Relaxed structures from a DFT study of one Na atom on free-standing monolayer 1H-MoTe2 with O in place of one Te of the upper face

They can include metastable forms and reference structures, such as a clean host or a free molecule. Learned potentials proposed many of the starting structures, and made any amorphous part.

A slab (Mo21NaOTe41, net moment 1 μB), relaxed in r2SCAN+rVV10:
64
Lattice="15.928 3.0653 0 -10.6187 12.2614 0 0 0 18" pbc="T T F"
Te 5.305 15.317 6.428
Te -1.785 3.046 6.773
Te 1.789 3.04 6.778
Te 5.325 3.075 6.808
Te 8.849 3.075 6.82
Te 12.387 3.089 6.773
Te -3.546 6.124 6.814
Te 0.004 6.129 6.787
Te 3.544 6.124 6.824
Te 7.078 6.138 6.836
Te 10.601 6.144 6.809
Te -5.306 9.194 6.785
Te -1.768 9.194 6.812
Te 1.777 9.196 6.812
Te 5.306 9.19 6.812
Te 8.835 9.206 6.823
Te -7.079 12.28 6.77
Te -3.542 12.268 6.806
Te -0.011 12.263 6.785
Te 3.549 12.256 6.76
Te 7.056 12.26 6.763
Mo 1.591 0.902 8.458
Mo 14.333 3.978 8.459
Mo 0.001 4.059 8.55
Mo -7.101 10.223 8.548
Mo 1.786 13.291 8.547
Mo 5.3 13.466 8.452
Mo 5.305 1.038 8.594
Mo 3.55 4.063 8.602
Mo 7.082 4.087 8.622
Mo 10.628 4.109 8.598
Mo -1.762 7.137 8.596
Mo 1.762 7.144 8.603
Mo 12.379 7.13 8.597
Mo -5.319 7.166 8.602
Mo 5.304 7.16 8.623
Mo 8.85 7.167 8.622
Mo -3.551 10.224 8.595
Mo 0.008 10.231 8.595
Mo 3.555 10.238 8.595
Mo 7.051 10.246 8.6
Mo -1.768 13.285 8.601
O 5.305 15.313 9.41
Te 1.719 2.941 10.317
Te -1.72 2.95 10.319
Te 12.506 3.077 10.317
Te -7.192 12.271 10.316
Te 3.599 12.365 10.325
Te 7.005 12.375 10.326
Te 5.306 3.055 10.409
Te 8.875 3.065 10.399
Te -3.539 6.119 10.385
Te -0.001 6.085 10.378
Te 3.523 6.109 10.399
Te 7.078 6.138 10.414
Te 10.625 6.133 10.409
Te -5.342 9.221 10.377
Te -1.769 9.195 10.379
Te 1.777 9.207 10.386
Te 5.301 9.216 10.404
Te 8.831 9.233 10.398
Te -3.551 12.264 10.39
Te 0.03 12.282 10.376
Na 5.314 15.289 11.572

A slab (Mo21NaOTe41, net moment 1 μB), relaxed in r2SCAN+rVV10:
64
Lattice="15.928 3.0653 0 -10.6187 12.2614 0 0 0 18" pbc="T T F"
Te 5.241 15.285 6.42
Te -1.778 3.03 6.77
Te 1.828 3.021 6.82
Te 5.349 3.085 6.802
Te 8.852 3.067 6.828
Te 12.365 3.07 6.764
Te -3.543 6.113 6.818
Te 0.01 6.115 6.782
Te 3.558 6.14 6.808
Te 7.081 6.144 6.843
Te 10.605 6.138 6.807
Te -5.314 9.199 6.783
Te -1.776 9.186 6.815
Te 1.772 9.179 6.816
Te 5.309 9.197 6.803
Te 8.833 9.211 6.828
Te -0.013 12.246 6.777
Te 3.527 12.234 6.757
Te -7.077 12.315 6.809
Te -3.527 12.264 6.796
Te 7.041 12.274 6.771
Mo 1.483 0.835 8.451
Mo 14.284 3.958 8.465
Mo 1.77 13.277 8.549
Mo 5.25 13.452 8.464
Mo 5.379 1.071 8.603
Mo -0.007 4.059 8.551
Mo 3.624 4.119 8.611
Mo 7.092 4.092 8.629
Mo 10.638 4.101 8.601
Mo -1.755 7.126 8.597
Mo 1.769 7.123 8.605
Mo 12.389 7.109 8.597
Mo -5.313 7.17 8.604
Mo 5.298 7.183 8.625
Mo 8.859 7.166 8.624
Mo -7.101 10.219 8.551
Mo -3.562 10.225 8.597
Mo 0.004 10.224 8.596
Mo 3.555 10.223 8.595
Mo 7.039 10.253 8.603
Mo -1.753 13.26 8.604
O 5.211 15.267 9.468
Te -1.714 2.935 10.325
Te 1.752 2.934 10.276
Te 12.487 3.058 10.332
Te -7.185 12.298 10.281
Te 3.577 12.341 10.334
Te 6.989 12.386 10.326
Te 5.336 3.07 10.433
Te 8.884 3.055 10.398
Te -3.534 6.108 10.383
Te 0.003 6.072 10.384
Te 3.537 6.132 10.423
Te 7.082 6.149 10.413
Te 10.631 6.127 10.412
Te -5.349 9.222 10.384
Te -1.775 9.186 10.379
Te 1.773 9.192 10.385
Te 5.301 9.225 10.418
Te 8.831 9.238 10.396
Te -3.529 12.256 10.409
Te 0.031 12.264 10.388
Na 0.383 0.202 11.58

A slab (Mo21NaOTe41, net moment 1 μB), relaxed in r2SCAN+rVV10:
64
Lattice="15.928 3.0653 0 -10.6187 12.2614 0 0 0 18" pbc="T T F"
Te 5.351 15.271 6.42
Te -1.845 3.023 6.809
Te 1.749 3.009 6.772
Te 5.28 3.046 6.804
Te 8.803 3.059 6.808
Te 12.369 3.12 6.821
Te -3.576 6.123 6.797
Te -0.029 6.108 6.784
Te 3.506 6.092 6.829
Te 7.038 6.107 6.843
Te 10.554 6.137 6.804
Te -5.318 9.175 6.778
Te -1.786 9.178 6.816
Te 1.759 9.184 6.818
Te 5.282 9.163 6.808
Te 8.817 9.18 6.829
Te -7.078 12.246 6.757
Te 7.058 12.22 6.766
Te -3.554 12.254 6.817
Te -0.019 12.26 6.783
Te 3.547 12.254 6.771
Mo 1.626 0.869 8.464
Mo 14.436 3.916 8.452
Mo 5.33 13.44 8.467
Mo 5.269 1.014 8.596
Mo -0.018 4.05 8.552
Mo 3.501 4.017 8.603
Mo 7.03 4.044 8.625
Mo 10.519 4.125 8.612
Mo -1.793 7.113 8.598
Mo 1.728 7.123 8.604
Mo 5.264 7.136 8.625
Mo 8.809 7.143 8.63
Mo -5.327 7.16 8.605
Mo 12.285 7.172 8.604
Mo -7.103 10.203 8.55
Mo -3.575 10.201 8.597
Mo -0.013 10.226 8.597
Mo 3.549 10.222 8.598
Mo 7.029 10.209 8.602
Mo -1.773 13.28 8.606
Mo 1.77 13.273 8.552
O -10.546 12.189 9.469
Te -1.776 2.939 10.284
Te 1.679 2.908 10.326
Te 12.482 3.099 10.277
Te -7.195 12.236 10.335
Te 7.008 12.333 10.333
Te 3.596 12.357 10.326
Te 5.259 3.025 10.418
Te 8.82 3.044 10.424
Te -3.568 6.125 10.41
Te -0.032 6.066 10.385
Te 3.484 6.076 10.397
Te 7.034 6.105 10.414
Te 10.574 6.134 10.433
Te -5.356 9.203 10.389
Te -1.786 9.179 10.38
Te 1.759 9.194 10.384
Te 5.278 9.19 10.413
Te 8.812 9.213 10.399
Te -3.566 12.248 10.386
Te 0.021 12.275 10.385
Na 15.527 3.261 11.58

A slab (Mo21NaOTe41, net moment 1 μB), relaxed in r2SCAN+rVV10:
64
Lattice="15.928 3.0653 0 -10.6187 12.2614 0 0 0 18" pbc="T T F"
Na 0.107 2.467 6.009
Te 5.249 15.28 7.954
Te 12.363 3.075 8.326
Te 3.525 12.231 8.314
Te -0.01 12.251 8.344
Te 7.044 12.273 8.327
Te -1.799 3.036 8.368
Te 1.849 3.026 8.425
Te 5.36 3.09 8.368
Te 8.855 3.071 8.391
Te -3.549 6.137 8.377
Te 0.008 6.121 8.351
Te 10.59 6.148 8.367
Te 3.56 6.164 8.362
Te 7.078 6.154 8.404
Te -5.318 9.211 8.35
Te -1.778 9.193 8.383
Te 1.766 9.185 8.379
Te 5.309 9.206 8.36
Te 8.836 9.221 8.387
Te -7.077 12.314 8.369
Te -3.521 12.264 8.357
Mo 1.482 0.825 10.024
Mo 14.294 3.943 10.026
Mo 5.251 13.454 10.016
Mo -0.005 4.069 10.123
Mo -7.113 10.23 10.115
Mo 1.777 13.285 10.11
Mo 5.379 1.061 10.161
Mo 7.096 4.103 10.188
Mo 10.641 4.112 10.159
Mo 3.631 4.154 10.169
Mo -1.757 7.129 10.162
Mo 1.77 7.13 10.167
Mo 12.367 7.136 10.153
Mo -5.314 7.181 10.166
Mo 5.297 7.195 10.182
Mo 8.854 7.178 10.183
Mo -3.561 10.232 10.163
Mo 0.004 10.228 10.162
Mo 3.552 10.226 10.151
Mo 7.041 10.258 10.156
Mo -1.752 13.266 10.168
O 5.215 15.26 10.978
Te 1.769 2.927 11.837
Te -1.728 2.93 11.877
Te 12.497 3.069 11.896
Te -5.359 9.236 11.948
Te -1.776 9.191 11.944
Te 1.776 9.201 11.949
Te -7.197 12.312 11.851
Te 3.591 12.348 11.893
Te 6.974 12.393 11.883
Te 5.333 3.07 11.987
Te 8.887 3.064 11.96
Te -3.539 6.119 11.951
Te 0.004 6.075 11.953
Te 3.54 6.147 11.991
Te 10.627 6.138 11.974
Te 7.078 6.158 11.974
Te 5.303 9.239 11.977
Te 8.827 9.251 11.958
Te -3.531 12.262 11.975
Te 0.038 12.274 11.951

A slab (Mo21NaOTe41, net moment 1 μB), relaxed in r2SCAN+rVV10:
64
Lattice="15.928 3.0653 0 -10.6187 12.2614 0 0 0 18" pbc="T T F"
Na 5.305 13.024 6.014
Te -0.001 0.142 7.945
Te -1.797 3.129 8.311
Te 1.791 3.123 8.315
Te 12.412 3.13 8.319
Te -0.013 6.176 8.333
Te -5.319 9.233 8.34
Te 1.756 9.205 8.35
Te 5.307 9.168 8.347
Te -7.099 12.327 8.318
Te -0.001 12.296 8.339
Te 5.325 3.107 8.356
Te 8.866 3.097 8.378
Te 7.091 6.15 8.396
Te -3.556 6.177 8.374
Te 3.532 6.156 8.379
Te 10.617 6.166 8.352
Te -1.772 9.239 8.378
Te 8.855 9.204 8.36
Te -3.548 12.301 8.371
Te 3.573 12.254 8.399
Te 7.031 12.256 8.405
Mo 1.596 1.011 10.011
Mo 14.333 4.084 10.01
Mo 5.298 13.68 10.006
Mo 5.275 1.076 10.142
Mo -3.549 4.108 10.146
Mo -0.007 4.114 10.102
Mo 3.545 4.096 10.15
Mo 10.664 4.137 10.146
Mo -7.091 10.284 10.105
Mo 1.774 13.346 10.104
Mo 7.086 4.099 10.173
Mo -5.338 7.205 10.16
Mo -1.766 7.177 10.155
Mo 1.736 7.175 10.158
Mo 5.302 7.168 10.176
Mo 8.881 7.18 10.174
Mo 3.548 10.141 10.152
Mo 7.06 10.143 10.158
Mo -3.568 10.252 10.155
Mo 0.023 10.269 10.155
Mo -1.753 13.306 10.158
O -0.002 0.154 10.966
Te 3.644 12.367 11.821
Te 6.959 12.375 11.819
Te -1.726 3.013 11.885
Te 1.717 3.004 11.884
Te 8.897 3.093 11.948
Te 12.547 3.127 11.874
Te -0.015 6.122 11.946
Te -3.547 6.161 11.942
Te -1.772 9.24 11.936
Te -5.367 9.262 11.943
Te -7.228 12.326 11.875
Te -3.566 12.304 11.94
Te 0.05 12.321 11.943
Te 5.299 3.085 11.964
Te 3.511 6.132 11.951
Te 7.091 6.149 11.961
Te 10.648 6.151 11.969
Te 1.763 9.218 11.966
Te 5.3 9.2 11.986
Te 8.846 9.229 11.976

A slab (Mo21NaOTe41, net moment 1 μB), relaxed in r2SCAN+rVV10:
64
Lattice="15.928 3.0653 0 -10.6187 12.2614 0 0 0 18" pbc="T T F"
Na 3.114 14.179 6.009
Te -10.544 12.239 7.954
Te 1.783 3.036 8.327
Te -0.003 6.122 8.35
Te -5.289 9.2 8.343
Te 7.09 12.242 8.326
Te -7.04 12.271 8.314
Te -1.811 3.048 8.37
Te 5.307 3.068 8.36
Te 8.816 3.074 8.363
Te 12.389 3.162 8.425
Te 3.531 6.115 8.387
Te 7.066 6.126 8.404
Te -3.545 6.152 8.358
Te 10.577 6.17 8.367
Te -1.757 9.198 8.383
Te 1.776 9.192 8.377
Te 5.315 9.17 8.367
Te 8.847 9.206 8.392
Te -3.522 12.271 8.378
Te 0.011 12.281 8.351
Te 3.586 12.258 8.369
Mo 1.656 0.892 10.015
Mo 14.478 3.943 10.023
Mo 5.372 13.481 10.026
Mo 0.012 4.059 10.114
Mo -7.078 10.23 10.11
Mo 1.794 13.296 10.123
Mo 5.303 1.036 10.151
Mo 3.53 4.042 10.156
Mo 7.054 4.062 10.183
Mo 10.522 4.143 10.17
Mo -1.765 7.133 10.163
Mo 1.753 7.141 10.166
Mo -5.297 7.185 10.168
Mo 5.291 7.151 10.184
Mo 8.833 7.167 10.189
Mo 12.324 7.199 10.161
Mo -3.545 10.224 10.162
Mo 0.02 10.248 10.162
Mo 3.571 10.215 10.153
Mo 7.053 10.232 10.16
Mo -1.744 13.302 10.167
O -10.509 12.219 10.98
Te -1.749 2.945 11.85
Te 12.515 3.142 11.837
Te 1.714 2.915 11.882
Te -0.004 6.074 11.948
Te -1.756 9.2 11.944
Te -7.174 12.27 11.892
Te -3.541 12.272 11.949
Te 3.641 12.372 11.877
Te 7.028 12.361 11.896
Te 5.281 3.045 11.977
Te 8.84 3.065 11.991
Te -3.538 6.145 11.975
Te 3.509 6.091 11.958
Te 7.061 6.123 11.974
Te 10.609 6.157 11.988
Te -5.333 9.231 11.952
Te 1.786 9.209 11.951
Te 5.305 9.207 11.974
Te 8.837 9.237 11.96
Te 0.053 12.3 11.953

A slab (Mo21NaOTe41, net moment 1 μB), relaxed in r2SCAN+rVV10:
64
Lattice="15.928 3.0653 0 -10.6187 12.2614 0 0 0 18" pbc="T T F"
Na 1.912 1.09 6.029
Te 5.061 15.194 7.712
Te 12.274 3.064 8.176
Te -0.01 6.195 8.227
Te 3.528 6.283 8.182
Te -5.246 9.11 8.231
Te -3.443 12.171 8.173
Te -0.031 12.245 8.218
Te 3.487 12.201 8.171
Te -1.77 2.987 8.271
Te 8.765 3.048 8.258
Te 1.701 3.182 8.282
Te -3.534 6.066 8.275
Te 7.035 6.114 8.293
Te 10.57 6.119 8.259
Te -1.774 9.16 8.266
Te 1.741 9.216 8.252
Te 5.314 9.216 8.262
Te 8.834 9.196 8.284
Te -7.018 12.139 8.295
Te 7.029 12.308 8.269
Te 5.163 2.995 8.387
Mo 14.192 3.856 9.907
Mo 5.135 13.447 9.906
Mo 10.546 4.067 10.038
Mo 12.36 7.078 10.049
Mo -0.02 10.228 10.048
Mo 3.519 10.214 10.04
Mo -1.787 13.253 10.049
Mo 1.742 13.275 9.973
Mo 3.151 1.826 10.082
Mo 7.024 4.06 10.075
Mo -0.066 4.222 10.053
Mo 3.413 4.435 10.081
Mo -5.283 7.116 10.07
Mo -1.763 7.129 10.065
Mo 8.815 7.146 10.072
Mo 1.765 7.191 10.068
Mo 5.27 7.179 10.074
Mo -6.972 10.074 10.052
Mo -3.523 10.196 10.065
Mo 7.05 10.245 10.054
Mo -5.078 13.019 10.077
O 5.057 15.188 10.72
Te -1.728 2.864 11.755
Te 5.167 2.99 11.778
Te 12.405 3.043 11.785
Te 0.027 12.281 11.827
Te 3.535 12.327 11.79
Te 6.941 12.412 11.756
Te 8.805 3.041 11.855
Te 1.69 3.172 11.884
Te -3.524 6.044 11.854
Te 7.039 6.115 11.861
Te 10.592 6.097 11.854
Te -0.011 6.179 11.898
Te -5.26 9.121 11.897
Te -1.76 9.168 11.855
Te 1.753 9.248 11.857
Te 5.302 9.249 11.856
Te 8.821 9.214 11.854
Te -7.02 12.134 11.873
Te 3.521 6.292 11.971
Te -3.417 12.176 11.957

A slab (Mo21NaOTe41, net moment 1 μB), relaxed in r2SCAN+rVV10:
64
Lattice="15.928 3.0653 0 -10.6187 12.2614 0 0 0 18" pbc="T T F"
Na 1.918 1.072 6.032
Te 5.056 15.208 7.715
Te -1.783 3 8.242
Te 12.274 3.065 8.181
Te -0.007 6.186 8.233
Te 3.531 6.279 8.178
Te -5.237 9.103 8.222
Te -3.447 12.167 8.176
Te -0.033 12.248 8.215
Te 3.481 12.199 8.152
Te 8.759 3.047 8.251
Te 1.703 3.174 8.278
Te -3.534 6.067 8.281
Te 7.035 6.115 8.294
Te 10.568 6.119 8.26
Te -1.771 9.161 8.262
Te 1.744 9.218 8.253
Te 5.318 9.22 8.257
Te 8.833 9.201 8.279
Te -7.024 12.126 8.305
Te 7.022 12.335 8.302
Te 5.16 2.988 8.386
Mo 14.18 3.902 9.897
Mo 5.078 13.469 9.914
Mo 10.535 4.062 10.036
Mo -0.076 4.191 10.045
Mo 12.37 7.069 10.047
Mo -0.022 10.232 10.044
Mo 3.528 10.223 10.035
Mo -1.789 13.257 10.046
Mo 1.749 13.265 9.97
Mo 3.148 1.818 10.086
Mo 7.021 4.055 10.073
Mo 3.411 4.429 10.078
Mo -5.29 7.119 10.072
Mo -1.757 7.135 10.062
Mo 1.773 7.189 10.063
Mo 5.266 7.183 10.071
Mo 8.817 7.154 10.07
Mo -6.928 10.064 10.065
Mo -3.523 10.187 10.067
Mo 7.052 10.235 10.055
Mo -5.081 13.015 10.081
O 5.045 15.178 10.735
Te 6.932 12.426 11.733
Te -1.733 2.869 11.766
Te 5.165 2.989 11.779
Te 12.406 3.047 11.771
Te -3.519 6.041 11.845
Te 10.591 6.095 11.849
Te 1.757 9.249 11.847
Te 0.026 12.284 11.823
Te 3.52 12.322 11.808
Te 8.799 3.041 11.857
Te 1.687 3.169 11.883
Te 7.038 6.116 11.854
Te -0.006 6.167 11.882
Te -5.241 9.108 11.919
Te -1.752 9.167 11.856
Te 8.82 9.214 11.86
Te 5.301 9.251 11.858
Te -7.018 12.126 11.879
Te 3.522 6.29 11.968
Te -3.415 12.173 11.956

A slab (Mo21NaOTe41, net moment 1 μB), relaxed in r2SCAN+rVV10:
64
Lattice="15.928 3.0653 0 -10.6187 12.2614 0 0 0 18" pbc="T T F"
Te 5.16 15.253 6.562
Te 3.48 12.22 6.838
Te 8.763 3.051 6.939
Te 12.297 3.055 6.871
Te 0.001 6.176 6.927
Te 3.535 6.271 6.867
Te -5.241 9.109 6.911
Te -1.775 9.156 6.948
Te 1.752 9.217 6.942
Te -3.465 12.171 6.859
Te -0.039 12.246 6.903
Te -1.755 2.985 6.966
Te 1.71 3.154 6.958
Te -3.531 6.057 6.979
Te 7.039 6.119 6.982
Te 10.584 6.119 6.958
Te 5.324 9.234 6.952
Te 8.833 9.206 6.978
Te -7.055 12.144 6.981
Te 7.027 12.353 7.009
Te 5.158 2.988 7.078
Mo 14.158 3.885 8.628
Mo 5.063 13.436 8.631
Mo 10.549 4.055 8.727
Mo -0.024 10.226 8.728
Mo 3.529 10.241 8.726
Mo -1.796 13.257 8.73
Mo 1.74 13.26 8.667
Mo 3.15 1.822 8.785
Mo 7.026 4.061 8.763
Mo -0.048 4.205 8.757
Mo 3.415 4.431 8.773
Mo -5.287 7.121 8.767
Mo -1.755 7.133 8.754
Mo 12.381 7.065 8.755
Mo 1.779 7.188 8.755
Mo 5.27 7.191 8.76
Mo 8.821 7.153 8.764
Mo -6.911 10.075 8.764
Mo -3.524 10.188 8.756
Mo 7.056 10.249 8.759
Mo -5.088 13.014 8.772
O 4.984 15.146 9.562
Te 6.952 12.43 10.443
Te -1.72 2.882 10.482
Te 5.18 2.995 10.467
Te 8.801 3.04 10.54
Te 12.372 3.024 10.488
Te -3.517 6.047 10.542
Te 7.04 6.12 10.544
Te 10.592 6.09 10.541
Te -1.752 9.169 10.543
Te 1.757 9.249 10.531
Te 5.3 9.256 10.547
Te 0.01 12.274 10.508
Te 3.486 12.304 10.522
Te 1.71 3.208 10.607
Te 0 6.19 10.583
Te -5.226 9.105 10.616
Te 8.826 9.212 10.552
Te -6.988 12.12 10.591
Te -3.411 12.173 10.643
Te 3.532 6.302 10.658
Na 0.575 0.343 11.438
